Relaxed crystal structures

Dy2PbN (P63/mmc), relaxed in r2SCAN:
{"group": "P6_3/mmc", "cell": {"a": 3.545, "c": 15.467}, "sites": [["Dy", "4f", "1/3", "2/3", 0.5837], ["Pb", "2c", "1/3", "2/3", 0.25], ["N", "2a", 0, 0, 0]]}

Dy2TlN (P63/mmc), relaxed in r2SCAN:
{"group": "P6_3/mmc", "cell": {"a": 3.53, "c": 15.61}, "sites": [["Dy", "4f", "1/3", "2/3", 0.5846], ["Tl", "2c", "1/3", "2/3", 0.25], ["N", "2a", 0, 0, 0]]}

Hf2SnN (P63/mmc), relaxed in r2SCANh:
{"group": "P6_3/mmc", "cell": {"a": 3.249, "c": 14.495}, "sites": [["Hf", "4f", "1/3", "2/3", 0.5858], ["Sn", "2c", "1/3", "2/3", 0.25], ["N", "2a", 0, 0, 0]]}
